Relaxed structures from a DFT study of gaseous TiOCl; name: chlorooxotitanium

They can include metastable forms and fragments. An ion may have rearranged or come apart. Learned potentials proposed many of the starting structures.

The neutral form of TiOCl (1 Cl, 1 O and 1 Ti atoms, doublet), relaxed in ωB97X-D3(BJ):
3
pbc="F F F"
Ti -0.417 0.115 -0.302
O -0.911 -1.415 -0.324
Cl 1.328 1.301 0.626

The cation of TiOCl (1 Cl, 1 O and 1 Ti atoms, charge +1, singlet), relaxed in ωB97X-D3(BJ):
3
pbc="F F F"
Ti -0.495 0.34 -0.4
O -0.783 -1.171 -0.273
Cl 1.277 0.831 0.673

The anion of TiOCl (1 Cl, 1 O and 1 Ti atoms, charge -1, triplet), relaxed in ωB97X-D3(BJ):
3
pbc="F F F"
Ti -0.494 0.184 -0.349
O -0.89 -1.414 -0.329
Cl 1.383 1.23 0.678
